Relaxed crystal structures

TbCuGe (P63mc), relaxed in r2SCAN:
{"group": "P6_3mc", "cell": {"a": 4.201, "c": 7.492}, "sites": [["Tb", "2a", 0, 0, 0], ["Cu", "2b", "1/3", "2/3", 0.2357], ["Ge", "2b", "1/3", "2/3", 0.7625]]}

TbCuSn (P63mc), relaxed in r2SCAN:
{"group": "P6_3mc", "cell": {"a": 4.515, "c": 7.319}, "sites": [["Tb", "2a", 0, 0, 0], ["Cu", "2b", "1/3", "2/3", 0.176], ["Sn", "2b", "1/3", "2/3", 0.7693]]}

TbCuGe (P63/mmc), no spin, relaxed in r2SCAN:
{"group": "P6_3/mmc", "cell": {"a": 4.193, "c": 7.541}, "sites": [["Tb", "2a", 0, 0, 0], ["Cu", "2c", "1/3", "2/3", 0.25], ["Ge", "2d", "1/3", "2/3", 0.75]]}

TbAuSn (P63mc), relaxed in r2SCAN:
{"group": "P6_3mc", "cell": {"a": 4.673, "c": 7.479}, "sites": [["Tb", "2a", 0, 0, 0], ["Au", "2b", "1/3", "2/3", 0.1704], ["Sn", "2b", "1/3", "2/3", 0.7739]]}

TbAuBi (P63mc), relaxed in r2SCAN:
{"group": "P6_3mc", "cell": {"a": 4.561, "c": 9.004}, "sites": [["Tb", "2a", 0, 0, 0], ["Au", "2b", "1/3", "2/3", 0.1485], ["Bi", "2b", "1/3", "2/3", 0.7757]]}

TbPtBi (P63mc), relaxed in r2SCAN:
{"group": "P6_3mc", "cell": {"a": 4.659, "c": 7.701}, "sites": [["Tb", "2a", 0, 0, 0], ["Pt", "2b", "1/3", "2/3", 0.1447], ["Bi", "2b", "1/3", "2/3", 0.766]]}

TbAuIn (P63mc), relaxed in r2SCAN:
{"group": "P6_3mc", "cell": {"a": 4.727, "c": 7.203}, "sites": [["Tb", "2a", 0, 0, 0], ["Au", "2b", "1/3", "2/3", 0.2048], ["In", "2b", "1/3", "2/3", 0.7678]]}

TbAuGe (P63mc), relaxed in r2SCAN:
{"group": "P6_3mc", "cell": {"a": 4.429, "c": 7.402}, "sites": [["Tb", "2a", 0, 0, 0], ["Au", "2b", "1/3", "2/3", 0.2149], ["Ge", "2b", "1/3", "2/3", 0.7909]]}

TbAgIn (P63/mmc), relaxed in r2SCAN:
{"group": "P6_3/mmc", "cell": {"a": 4.81, "c": 7.018}, "sites": [["Tb", "2a", 0, 0, 0], ["Ag", "2c", "1/3", "2/3", 0.25], ["In", "2d", "1/3", "2/3", 0.75]]}

TbPtAs (P63mc), relaxed in r2SCAN:
{"group": "P6_3mc", "cell": {"a": 4.27, "c": 7.7}, "sites": [["Tb", "2a", 0, 0, 0], ["Pt", "2b", "1/3", "2/3", 0.2317], ["As", "2b", "1/3", "2/3", 0.7644]]}

TbZnSn (P63mc), relaxed in r2SCAN:
{"group": "P6_3mc", "cell": {"a": 4.401, "c": 8.341}, "sites": [["Tb", "2a", 0, 0, 0], ["Zn", "2b", "1/3", "2/3", 0.2176], ["Sn", "2b", "1/3", "2/3", 0.758]]}

TbRhBi (P63mc), relaxed in r2SCAN:
{"group": "P6_3mc", "cell": {"a": 4.632, "c": 7.406}, "sites": [["Tb", "2a", 0, 0, 0], ["Rh", "2b", "1/3", "2/3", 0.1676], ["Bi", "2b", "1/3", "2/3", 0.7703]]}

TbRhBi (Pnma), no spin, relaxed in r2SCAN:
{"group": "Pnma", "cell": {"a": 7.248, "b": 4.675, "c": 7.95}, "sites": [["Tb", "4c", 0.011, 0.25, 0.6989], ["Rh", "4c", 0.2927, 0.25, 0.4213], ["Bi", "4c", 0.1878, 0.25, 0.092]]}

TbIrBi (P63mc), relaxed in r2SCAN:
{"group": "P6_3mc", "cell": {"a": 4.638, "c": 7.43}, "sites": [["Tb", "2a", 0, 0, 0], ["Ir", "2b", "1/3", "2/3", 0.1675], ["Bi", "2b", "1/3", "2/3", 0.7704]]}

TbRhBi (P-62m), relaxed in r2SCAN:
{"group": "P-62m", "cell": {"a": 7.621, "c": 3.981}, "sites": [["Tb", "3f", 0.6011, 0, 0], ["Bi", "3g", 0.2666, 0, 0.5], ["Rh", "1a", 0, 0, 0], ["Rh", "2d", "1/3", "2/3", 0.5]]}

TbRhBi (F-43m), relaxed in r2SCAN:
{"group": "F-43m", "cell": {"a": 6.634}, "sites": [["Tb", "4a", 0, 0, 0], ["Bi", "4b", 0.5, 0.5, 0.5], ["Rh", "4c", 0.25, 0.25, 0.25]]}

TbRhSb (P63mc), relaxed in r2SCAN:
{"group": "P6_3mc", "cell": {"a": 4.541, "c": 7.264}, "sites": [["Tb", "2a", 0, 0, 0], ["Rh", "2b", "1/3", "2/3", 0.1786], ["Sb", "2b", "1/3", "2/3", 0.7731]]}

TbAuGa (P63/mmc), relaxed in r2SCAN:
{"group": "P6_3/mmc", "cell": {"a": 4.491, "c": 7.16}, "sites": [["Tb", "2a", 0, 0, 0], ["Au", "2c", "1/3", "2/3", 0.25], ["Ga", "2d", "1/3", "2/3", 0.75]]}

TbAuIn (P63/mmc), no spin, relaxed in r2SCAN:
{"group": "P6_3/mmc", "cell": {"a": 4.75, "c": 7.049}, "sites": [["Tb", "2a", 0, 0, 0], ["Au", "2c", "1/3", "2/3", 0.25], ["In", "2d", "1/3", "2/3", 0.75]]}
